Relaxed structures from a DFT study of the ligand transfer Cl* + H(Me2amd) → Me2amd* + HCl (Me2amd = N,N'-dimethylacetamidinate), which hands Me2amd to a top Mg atom (originally bonded to 5 Cl) on MgCl2(10-14)

They can include metastable forms and reference structures, such as a clean host or a free molecule. Learned potentials proposed many of the starting structures, and made any amorphous part.

A slab (C4Cl48H10Mg24N2), relaxed in r2SCAN+rVV10 with the first 18 atoms held:
88
Lattice="13.0282 0 0 -5.1109 11.9838 0 0 0 27.5" pbc="T T F"
Cl 9.892 1.832 6.002
Cl 6.869 3.83 6.003
Cl 3.846 5.826 6.003
Cl 0.823 7.823 6.002
Cl -2.2 9.82 6
Cl 7.805 11.818 6
Cl 5.068 1.102 6.438
Cl 2.045 3.099 6.439
Cl -0.978 5.096 6.438
Cl 9.027 7.093 6.437
Cl 6.004 9.091 6.437
Cl 2.981 11.088 6.437
Mg 7.574 1.609 6.532
Mg 4.551 3.606 6.533
Mg 1.528 5.603 6.533
Mg -1.496 7.6 6.531
Mg 8.51 9.597 6.531
Mg 5.486 11.595 6.531
Mg 4.964 0.943 8.916
Mg 1.923 2.927 8.921
Mg -1.092 4.921 8.93
Mg 8.917 6.915 8.919
Mg 5.899 8.93 8.915
Mg 2.877 10.931 8.919
Cl 2.513 0.507 8.959
Cl 7.437 1.396 8.96
Cl -0.531 2.505 8.994
Cl 4.402 3.388 8.957
Cl 9.49 4.49 8.988
Cl 1.379 5.38 8.958
Cl 6.462 6.505 8.96
Cl -1.641 7.375 8.957
Cl 3.445 8.507 8.962
Cl 8.37 9.373 8.955
Cl 0.424 10.502 8.962
Cl 5.346 11.384 8.959
Cl 4.897 0.841 11.431
Cl 1.872 2.833 11.431
Cl 6.933 3.971 11.429
Cl 3.916 5.965 11.432
Cl 8.852 6.826 11.431
Cl 0.91 7.953 11.431
Cl 5.835 8.83 11.43
Cl -2.1 9.934 11.439
Cl 2.809 10.829 11.434
Cl 7.917 11.931 11.414
Mg 2.449 0.416 11.47
Mg -0.604 2.398 11.527
Mg 9.426 4.378 11.511
Cl -1.148 4.841 11.458
Mg 6.403 6.411 11.472
Mg 3.388 8.421 11.472
Mg 0.367 10.412 11.47
Cl 9.989 1.982 11.652
Mg 6.767 3.734 13.84
Mg 3.775 5.744 13.844
Mg 0.773 7.748 13.838
Mg 7.746 11.701 13.822
Mg -2.253 9.729 13.854
Cl 2.362 0.221 13.958
Cl -0.556 2.204 13.998
Cl 9.228 4.354 13.995
Cl 6.255 6.252 13.962
Cl 3.26 8.24 13.97
Cl 0.252 10.225 13.97
Cl 5.435 11.427 14.223
Cl 7.44 1.512 14.273
Mg 9.868 1.795 14.298
Cl 4.45 3.532 14.424
Cl 1.451 5.524 14.408
Cl -1.538 7.502 14.44
Cl 8.473 9.493 14.43
H 10.985 4.165 15.638
H 8.729 0.408 16.449
N 10.109 1.973 16.391
N 11.293 3.935 16.572
H -0.757 5.744 16.591
C 9.504 0.832 17.084
C 10.863 2.775 17.094
H 0.235 4.414 17.186
C -0.776 4.832 17.181
H 10.229 0.036 17.283
H 9.03 1.128 18.024
H -1.065 5.089 18.201
C 11.302 2.495 18.502
H -0.659 2.692 18.605
H 11.111 1.466 18.782
H 10.783 3.15 19.206

A slab (C4Cl48H10Mg24N2), relaxed in r2SCAN+rVV10 with the first 18 atoms held:
88
Lattice="13.0282 0 0 -5.1109 11.9838 0 0 0 27.5" pbc="T T F"
Cl 9.892 1.832 6.002
Cl 6.869 3.83 6.003
Cl 3.846 5.826 6.003
Cl 0.823 7.823 6.002
Cl -2.2 9.82 6
Cl 7.805 11.818 6
Cl 5.068 1.102 6.438
Cl 2.045 3.099 6.439
Cl -0.978 5.096 6.438
Cl 9.027 7.093 6.437
Cl 6.004 9.091 6.437
Cl 2.981 11.088 6.437
Mg 7.574 1.609 6.532
Mg 4.551 3.606 6.533
Mg 1.528 5.603 6.533
Mg -1.496 7.6 6.531
Mg 8.51 9.597 6.531
Mg 5.486 11.595 6.531
Mg 4.963 0.938 8.914
Mg 1.926 2.928 8.919
Mg -1.092 4.926 8.93
Mg 8.916 6.917 8.92
Mg 5.895 8.931 8.914
Mg 2.874 10.927 8.918
Cl 2.513 0.507 8.956
Cl 7.435 1.392 8.961
Cl -0.527 2.508 8.987
Cl 4.403 3.387 8.957
Cl 9.491 4.496 8.992
Cl 1.38 5.381 8.958
Cl 6.46 6.508 8.96
Cl -1.641 7.378 8.957
Cl 3.442 8.503 8.967
Cl 8.367 9.374 8.955
Cl 0.422 10.497 8.966
Cl 5.342 11.382 8.959
Cl 4.894 0.835 11.43
Cl 1.874 2.831 11.431
Cl 6.932 3.981 11.414
Cl 3.912 5.962 11.442
Cl 8.85 6.831 11.436
Cl 0.907 7.947 11.44
Cl 5.828 8.831 11.432
Cl -2.101 9.93 11.439
Cl 2.805 10.823 11.435
Cl 7.917 11.93 11.399
Mg 2.449 0.413 11.467
Mg -0.6 2.403 11.512
Mg 9.426 4.389 11.521
Cl -1.146 4.843 11.458
Mg 6.399 6.418 11.471
Mg 3.381 8.416 11.48
Mg 0.364 10.406 11.476
Cl 9.993 1.986 11.615
Mg 6.782 3.744 13.821
Mg 0.749 7.709 13.846
Mg 7.74 11.693 13.802
Mg 3.772 5.73 13.855
Mg -2.264 9.711 13.853
Cl 2.353 0.212 13.953
Cl -0.577 2.192 13.985
Cl 9.221 4.32 14.007
Cl 6.251 6.258 13.96
Cl 3.246 8.236 13.983
Cl 0.25 10.212 13.981
Cl 7.426 1.467 14.106
Mg 9.875 1.808 14.228
Cl 5.422 11.413 14.182
Cl 4.48 3.523 14.437
Cl 1.457 5.503 14.426
Cl -1.56 7.493 14.423
Cl 8.457 9.493 14.435
H 8.265 0.397 15.946
H 11.005 3.837 16.109
N 10.083 1.979 16.333
N 8.751 0.178 16.808
C 10.977 3.025 16.832
H 2.532 10.429 16.913
H -1.023 2.673 16.959
H 4.275 10.152 16.998
C 9.759 1.005 17.141
C 3.465 10.817 17.315
H 10.627 3.441 17.78
C 10.439 0.717 18.445
H 3.396 10.807 18.403
H 5.764 11.7 18.409
H 11.23 1.427 18.655
H 9.722 0.727 19.269

A slab (C4Cl48H10Mg24N2), relaxed in r2SCAN+rVV10 with the first 18 atoms held:
88
Lattice="13.0282 0 0 -5.1109 11.9838 0 0 0 27.5" pbc="T T F"
Cl 9.892 1.832 6.002
Cl 6.869 3.83 6.003
Cl 3.846 5.826 6.003
Cl 0.823 7.823 6.002
Cl -2.2 9.82 6
Cl 7.805 11.818 6
Cl 5.068 1.102 6.438
Cl 2.045 3.099 6.439
Cl -0.978 5.096 6.438
Cl 9.027 7.093 6.437
Cl 6.004 9.091 6.437
Cl 2.981 11.088 6.437
Mg 7.574 1.609 6.532
Mg 4.551 3.606 6.533
Mg 1.528 5.603 6.533
Mg -1.496 7.6 6.531
Mg 8.51 9.597 6.531
Mg 5.486 11.595 6.531
Mg 4.966 0.941 8.916
Mg 1.928 2.925 8.917
Mg -1.091 4.925 8.929
Mg 8.914 6.916 8.918
Mg 5.898 8.932 8.917
Mg 2.878 10.932 8.922
Cl 2.518 0.505 8.959
Cl 7.439 1.396 8.961
Cl -0.53 2.504 8.985
Cl 4.405 3.388 8.955
Cl 9.489 4.492 8.99
Cl 1.38 5.381 8.957
Cl 6.458 6.507 8.964
Cl -1.641 7.377 8.956
Cl 3.444 8.508 8.969
Cl 8.368 9.375 8.954
Cl 0.426 10.5 8.967
Cl 5.346 11.385 8.96
Cl 4.902 0.842 11.433
Cl 1.879 2.832 11.419
Cl 6.929 3.971 11.437
Cl 3.913 5.967 11.446
Cl 8.848 6.835 11.426
Cl 5.834 8.835 11.435
Cl -2.096 9.932 11.442
Cl 2.812 10.833 11.438
Cl 7.918 11.926 11.413
Mg 2.454 0.415 11.471
Mg -0.6 2.4 11.505
Mg 9.423 4.387 11.514
Cl -1.144 4.844 11.451
Mg 6.4 6.414 11.477
Cl 0.91 7.951 11.454
Mg 3.385 8.424 11.481
Mg 0.37 10.412 11.479
Cl 9.996 1.992 11.675
Mg 7.757 11.71 13.823
Mg 6.787 3.749 13.852
Mg 3.784 5.753 13.862
Mg 0.776 7.755 13.869
Mg -2.248 9.727 13.86
Cl 2.375 0.222 13.952
Cl -0.499 2.218 13.965
Cl 9.225 4.401 13.983
Cl 6.255 6.269 13.969
Cl 3.266 8.254 13.977
Cl 0.259 10.238 13.976
Mg 9.936 1.907 14.335
Cl 5.457 11.507 14.322
Cl 7.503 1.557 14.376
Cl 4.466 3.538 14.43
Cl 8.474 9.505 14.441
Cl 1.471 5.541 14.475
Cl -1.531 7.518 14.472
H -1.721 4.284 15.488
N 10.226 2.13 16.424
H 8.9 0.513 16.534
H -0.277 4.012 16.46
C -1.364 4.109 16.494
C 11.035 2.899 17.097
H -1.597 4.991 17.095
C 9.617 1.028 17.167
H 10.36 0.285 17.486
H 9.077 1.395 18.048
N 11.34 2.663 18.396
H 0.266 3.405 18.732
H 11 1.809 18.801
C -0.734 3.429 19.173
H -1.042 4.471 19.273
H -0.68 2.995 20.169

A slab (C4Cl47H9Mg24N2), relaxed in r2SCAN+rVV10 with the first 18 atoms held:
86
Lattice="13.0282 0 0 -5.1109 11.9838 0 0 0 27.5" pbc="T T F"
Cl 9.892 1.832 6.002
Cl 6.869 3.83 6.003
Cl 3.846 5.826 6.003
Cl 0.823 7.823 6.002
Cl -2.2 9.82 6
Cl 7.805 11.818 6
Cl 5.068 1.102 6.438
Cl 2.045 3.099 6.439
Cl -0.978 5.096 6.438
Cl 9.027 7.093 6.437
Cl 6.004 9.091 6.437
Cl 2.981 11.088 6.437
Mg 7.574 1.609 6.532
Mg 4.551 3.606 6.533
Mg 1.528 5.603 6.533
Mg -1.496 7.6 6.531
Mg 8.51 9.597 6.531
Mg 5.486 11.595 6.531
Mg 4.952 0.936 8.919
Mg 1.928 2.924 8.924
Mg -1.094 4.92 8.924
Mg 8.92 6.921 8.919
Cl 3.446 8.506 8.946
Mg 5.9 8.937 8.913
Mg 2.88 10.932 8.913
Cl 2.493 0.507 8.988
Cl 7.434 1.394 8.96
Cl -0.526 2.494 9.002
Cl 4.403 3.384 8.956
Cl 9.491 4.491 8.988
Cl 1.377 5.375 8.958
Cl 6.466 6.515 8.96
Cl -1.641 7.377 8.954
Cl 8.367 9.384 8.959
Cl 0.43 10.503 8.96
Cl 5.351 11.389 8.962
Cl 4.897 0.845 11.431
Cl 1.887 2.84 11.44
Cl 6.956 3.988 11.399
Cl -1.154 4.85 11.44
Cl 3.928 5.952 11.421
Cl 8.858 6.835 11.431
Cl 0.908 7.947 11.42
Cl 5.818 8.838 11.427
Cl -2.087 9.962 11.399
Cl 2.82 10.818 11.427
Mg 2.434 0.419 11.515
Mg -0.583 2.409 11.517
Mg 9.433 4.403 11.517
Mg 6.408 6.428 11.473
Mg 3.372 8.394 11.45
Mg 0.373 10.415 11.472
Cl 9.992 1.969 11.647
Cl 7.892 11.963 11.646
Mg 6.768 3.713 13.792
Mg 3.779 5.727 13.838
Mg 0.76 7.721 13.837
Mg -2.265 9.681 13.792
Cl 3.268 8.239 13.949
Cl 2.49 0.225 14.041
Cl -0.625 2.345 13.957
Cl 9.231 4.376 14.043
Cl 6.256 6.242 13.955
Cl 0.26 10.202 13.955
Cl 7.509 1.483 14.083
Cl 8.422 9.49 14.088
Mg 9.912 1.991 14.21
Mg 7.947 11.899 14.208
Cl 4.47 3.504 14.388
Cl 1.468 5.511 14.396
Cl -1.556 7.483 14.385
N 10.233 1.179 16.055
N 7.081 11.881 16.056
H 8.71 2.589 16.378
H -4.042 11.057 16.378
C 11.114 0.388 16.667
C 9.198 1.77 16.909
C 8.04 11.174 16.911
H 8.404 1.065 17.178
H 7.716 10.163 17.18
H 9.612 2.202 17.824
H -4.759 11.728 17.825
C 10.878 0.027 18.117
H 9.819 0.013 18.354
H 6.181 11.035 18.353
H 11.353 0.753 18.783

A slab (C4Cl48H10Mg24N2), relaxed in r2SCAN+rVV10 with the first 18 atoms held:
88
Lattice="13.0282 0 0 -5.1109 11.9838 0 0 0 27.5" pbc="T T F"
Cl 9.892 1.832 6.002
Cl 6.869 3.83 6.003
Cl 3.846 5.826 6.003
Cl 0.823 7.823 6.002
Cl -2.2 9.82 6
Cl 7.805 11.818 6
Cl 5.068 1.102 6.438
Cl 2.045 3.099 6.439
Cl -0.978 5.096 6.438
Cl 9.027 7.093 6.437
Cl 6.004 9.091 6.437
Cl 2.981 11.088 6.437
Mg 7.574 1.609 6.532
Mg 4.551 3.606 6.533
Mg 1.528 5.603 6.533
Mg -1.496 7.6 6.531
Mg 8.51 9.597 6.531
Mg 5.486 11.595 6.531
Mg 4.963 0.943 8.916
Mg 1.923 2.927 8.921
Mg -1.092 4.922 8.929
Mg 8.916 6.915 8.919
Mg 5.899 8.932 8.915
Mg 2.878 10.933 8.92
Cl 2.513 0.508 8.961
Cl 7.436 1.396 8.961
Cl -0.531 2.504 8.994
Cl 4.402 3.388 8.957
Cl 9.49 4.49 8.989
Cl 1.379 5.38 8.958
Cl 6.461 6.506 8.96
Cl -1.642 7.375 8.957
Cl 3.445 8.508 8.962
Cl 8.369 9.374 8.955
Cl 0.424 10.503 8.963
Cl 5.346 11.384 8.96
Cl 4.897 0.843 11.433
Cl 1.871 2.834 11.432
Cl 6.933 3.972 11.43
Cl 3.916 5.964 11.434
Cl 8.851 6.828 11.43
Cl 0.909 7.954 11.43
Cl 5.834 8.831 11.431
Cl -2.1 9.937 11.437
Cl 2.809 10.83 11.435
Cl 7.915 11.931 11.419
Mg 2.449 0.419 11.473
Mg -0.605 2.4 11.525
Mg 9.425 4.379 11.512
Cl -1.148 4.841 11.456
Mg 6.402 6.413 11.472
Mg 3.387 8.421 11.471
Mg 0.367 10.415 11.472
Cl 9.99 1.981 11.656
Mg 6.773 3.737 13.841
Mg 3.777 5.742 13.846
Mg 0.776 7.748 13.836
Mg 7.749 11.698 13.828
Mg -2.252 9.728 13.85
Cl 2.359 0.221 13.962
Cl -0.556 2.211 13.997
Cl 9.232 4.364 13.992
Cl 6.254 6.254 13.963
Cl 3.259 8.241 13.967
Cl 0.251 10.226 13.971
Cl 7.453 1.519 14.284
Mg 9.883 1.805 14.304
Cl 5.442 11.434 14.252
Cl 4.456 3.531 14.424
Cl 1.453 5.525 14.419
Cl -1.537 7.5 14.428
Cl 8.475 9.487 14.425
H 11.061 4.161 15.6
H 8.782 0.405 16.442
N 10.118 2.01 16.397
N 11.307 3.973 16.56
H -0.778 5.8 16.572
C 9.498 0.886 17.104
C 10.836 2.839 17.106
C -0.824 4.912 17.197
H 0.191 4.514 17.292
H 10.23 0.126 17.395
H 8.952 1.213 17.993
H -1.189 5.207 18.182
C 11.175 2.622 18.552
H 11.047 1.584 18.839
H -0.824 2.916 18.75
H 10.532 3.235 19.189

A slab (C4Cl48H10Mg24N2), relaxed in r2SCAN+rVV10 with the first 18 atoms held:
88
Lattice="13.0282 0 0 -5.1109 11.9838 0 0 0 27.5" pbc="T T F"
Cl 9.892 1.832 6.002
Cl 6.869 3.83 6.003
Cl 3.846 5.826 6.003
Cl 0.823 7.823 6.002
Cl -2.2 9.82 6
Cl 7.805 11.818 6
Cl 5.068 1.102 6.438
Cl 2.045 3.099 6.439
Cl -0.978 5.096 6.438
Cl 9.027 7.093 6.437
Cl 6.004 9.091 6.437
Cl 2.981 11.088 6.437
Mg 7.574 1.609 6.532
Mg 4.551 3.606 6.533
Mg 1.528 5.603 6.533
Mg -1.496 7.6 6.531
Mg 8.51 9.597 6.531
Mg 5.486 11.595 6.531
Mg 4.963 0.939 8.914
Mg 1.926 2.928 8.919
Mg -1.092 4.926 8.93
Mg 8.917 6.917 8.92
Mg 5.896 8.931 8.914
Mg 2.875 10.928 8.918
Cl 2.514 0.507 8.956
Cl 7.435 1.392 8.96
Cl -0.527 2.508 8.987
Cl 4.403 3.387 8.957
Cl 9.491 4.497 8.992
Cl 1.38 5.381 8.958
Cl 6.46 6.508 8.96
Cl -1.641 7.378 8.957
Cl 3.443 8.503 8.967
Cl 8.367 9.374 8.955
Cl 0.422 10.497 8.966
Cl 5.342 11.382 8.959
Cl 4.894 0.836 11.43
Cl 1.874 2.831 11.431
Cl 6.933 3.981 11.414
Cl 3.913 5.962 11.442
Cl 8.851 6.832 11.436
Cl 0.907 7.947 11.439
Cl 5.829 8.831 11.433
Cl -2.101 9.931 11.438
Cl 2.806 10.824 11.435
Cl 7.917 11.931 11.399
Mg 2.45 0.413 11.467
Mg -0.6 2.403 11.512
Mg 9.427 4.39 11.521
Cl -1.146 4.843 11.457
Mg 6.4 6.418 11.471
Mg 3.382 8.417 11.48
Mg 0.365 10.406 11.476
Cl 9.994 1.987 11.615
Mg 6.782 3.745 13.821
Mg 0.748 7.709 13.845
Mg 7.741 11.694 13.802
Mg 3.772 5.729 13.854
Mg -2.265 9.711 13.852
Cl 2.353 0.212 13.953
Cl -0.575 2.193 13.984
Cl 9.221 4.322 14.007
Cl 6.251 6.258 13.961
Cl 3.245 8.235 13.984
Cl 0.25 10.21 13.981
Cl 7.428 1.468 14.109
Mg 9.876 1.811 14.228
Cl 5.422 11.416 14.181
Cl 4.48 3.522 14.435
Cl 1.457 5.502 14.422
Cl -1.561 7.493 14.422
Cl 8.456 9.494 14.435
H 8.273 0.397 15.949
H 11.008 3.843 16.104
N 10.087 1.984 16.333
N 8.76 0.18 16.811
C 10.979 3.033 16.83
H 2.541 10.43 16.925
H -1.021 2.683 16.962
H 4.286 10.154 16.992
C 9.767 1.01 17.141
C 3.479 10.818 17.318
H 10.625 3.452 17.775
C 10.449 0.723 18.445
H 3.421 10.808 18.407
H 5.78 11.709 18.406
H 11.236 1.438 18.656
H 9.733 0.727 19.269

A slab (C4Cl48H10Mg24N2), relaxed in r2SCAN+rVV10 with the first 18 atoms held:
88
Lattice="13.0282 0 0 -5.1109 11.9838 0 0 0 27.5" pbc="T T F"
Cl 9.892 1.832 6.002
Cl 6.869 3.83 6.003
Cl 3.846 5.826 6.003
Cl 0.823 7.823 6.002
Cl -2.2 9.82 6
Cl 7.805 11.818 6
Cl 5.068 1.102 6.438
Cl 2.045 3.099 6.439
Cl -0.978 5.096 6.438
Cl 9.027 7.093 6.437
Cl 6.004 9.091 6.437
Cl 2.981 11.088 6.437
Mg 7.574 1.609 6.532
Mg 4.551 3.606 6.533
Mg 1.528 5.603 6.533
Mg -1.496 7.6 6.531
Mg 8.51 9.597 6.531
Mg 5.486 11.595 6.531
Mg 4.963 0.939 8.915
Mg 1.926 2.928 8.92
Mg -1.091 4.926 8.931
Mg 8.917 6.917 8.92
Mg 5.896 8.932 8.915
Mg 2.875 10.928 8.919
Cl 2.514 0.508 8.958
Cl 7.435 1.393 8.961
Cl -0.526 2.509 8.989
Cl 4.403 3.388 8.957
Cl 9.492 4.497 8.992
Cl 1.381 5.382 8.958
Cl 6.46 6.509 8.961
Cl -1.641 7.378 8.957
Cl 3.443 8.504 8.967
Cl 8.368 9.375 8.955
Cl 0.423 10.499 8.966
Cl 5.343 11.383 8.959
Cl 4.895 0.837 11.431
Cl 1.875 2.832 11.433
Cl 6.932 3.981 11.414
Cl 3.912 5.964 11.443
Cl 8.85 6.833 11.435
Cl 0.908 7.948 11.441
Cl 5.829 8.833 11.433
Cl -2.099 9.932 11.439
Cl 2.806 10.824 11.436
Cl 7.917 11.933 11.402
Mg 2.45 0.414 11.469
Mg -0.598 2.406 11.517
Mg 9.426 4.391 11.521
Cl -1.145 4.845 11.459
Mg 6.4 6.419 11.472
Mg 3.382 8.417 11.48
Mg 0.366 10.407 11.478
Cl 9.996 1.988 11.618
Mg 6.783 3.742 13.821
Mg 0.75 7.711 13.848
Mg 7.74 11.692 13.804
Mg 3.774 5.73 13.858
Mg -2.263 9.713 13.853
Cl 2.353 0.212 13.956
Cl -0.572 2.194 13.991
Cl 9.22 4.328 14.004
Cl 6.251 6.258 13.961
Cl 3.247 8.237 13.985
Cl 0.251 10.214 13.982
Cl 7.431 1.467 14.116
Mg 9.88 1.817 14.23
Cl 5.422 11.42 14.191
Cl 4.481 3.521 14.434
Cl 1.459 5.505 14.431
Cl -1.558 7.496 14.425
Cl 8.457 9.489 14.425
H 8.301 0.383 15.951
H 11.084 3.824 16.057
N 10.067 2.018 16.33
H 2.766 10.332 16.743
N 8.765 0.2 16.832
C 10.943 3.074 16.832
H -1.094 2.701 17.11
C 9.733 1.073 17.167
H 4.419 10.279 17.345
C 3.488 10.849 17.372
H 10.511 3.578 17.703
H 11.448 0.852 18.421
H 3.099 10.864 18.392
C 10.364 0.93 18.518
H 9.993 0.064 19.058
H 10.162 1.822 19.113

A slab (C4Cl47H9Mg24N2), relaxed in r2SCAN+rVV10 with the first 18 atoms held:
86
Lattice="13.0282 0 0 -5.1109 11.9838 0 0 0 27.5" pbc="T T F"
Cl 9.892 1.832 6.002
Cl 6.869 3.83 6.003
Cl 3.846 5.826 6.003
Cl 0.823 7.823 6.002
Cl -2.2 9.82 6
Cl 7.805 11.818 6
Cl 5.068 1.102 6.438
Cl 2.045 3.099 6.439
Cl -0.978 5.096 6.438
Cl 9.027 7.093 6.437
Cl 6.004 9.091 6.437
Cl 2.981 11.088 6.437
Mg 7.574 1.609 6.532
Mg 4.551 3.606 6.533
Mg 1.528 5.603 6.533
Mg -1.496 7.6 6.531
Mg 8.51 9.597 6.531
Mg 5.486 11.595 6.531
Mg 4.958 0.938 8.92
Mg 1.929 2.921 8.927
Cl 9.474 4.484 8.871
Mg -1.073 4.925 8.914
Mg 8.907 6.94 8.912
Cl 3.441 8.494 8.948
Mg 5.885 8.914 8.922
Cl 0.422 10.503 8.95
Mg 2.872 10.923 8.919
Cl 2.502 0.508 8.95
Cl 7.438 1.403 8.965
Cl -0.546 2.509 9.023
Cl 4.413 3.388 8.96
Cl 1.38 5.376 8.958
Cl 6.477 6.475 9.018
Cl -1.649 7.366 8.955
Cl 8.359 9.373 8.956
Cl 5.34 11.383 8.957
Mg 9.405 4.384 11.274
Cl 4.886 0.834 11.42
Cl 1.884 2.831 11.426
Cl -1.201 4.849 11.443
Cl 3.916 5.946 11.429
Cl 8.888 6.795 11.438
Cl 0.891 7.948 11.402
Cl 5.821 8.839 11.418
Cl -2.113 9.93 11.406
Cl 2.806 10.817 11.418
Cl 7.89 11.928 11.423
Mg 2.44 0.401 11.473
Mg 3.369 8.396 11.469
Mg 0.357 10.404 11.472
Mg -0.575 2.407 11.569
Mg 6.396 6.41 11.56
Cl 9.963 2.08 11.796
Cl 7.073 3.995 11.808
Mg 0.732 7.713 13.822
Mg -2.265 9.687 13.828
Mg 3.761 5.769 13.862
Cl 3.199 8.262 13.948
Mg 7.78 11.702 13.851
Cl 2.378 0.19 13.95
Cl -0.51 2.171 13.978
Cl 6.164 6.4 13.965
Cl 0.218 10.193 13.956
Cl 7.394 1.358 14.091
Mg 9.744 1.622 14.327
Mg 6.767 3.636 14.356
Cl 1.428 5.503 14.355
Cl -1.589 7.452 14.357
Cl 8.458 9.46 14.37
Cl 4.398 3.572 14.549
Cl 5.492 11.396 14.469
N 9.847 2.87 15.93
N 7.933 4.22 15.921
H 11.301 1.445 16.43
C 9.115 3.866 16.428
H 6.116 5.152 16.407
H 7.498 6.215 16.6
H -1.172 3.092 16.671
C 7.161 5.179 16.72
C 10.982 2.438 16.753
C 9.649 4.629 17.62
H 10.735 4.624 17.629
H 9.314 5.663 17.602
H 10.711 2.344 17.808
H 7.169 4.929 17.783
H 9.308 4.189 18.561
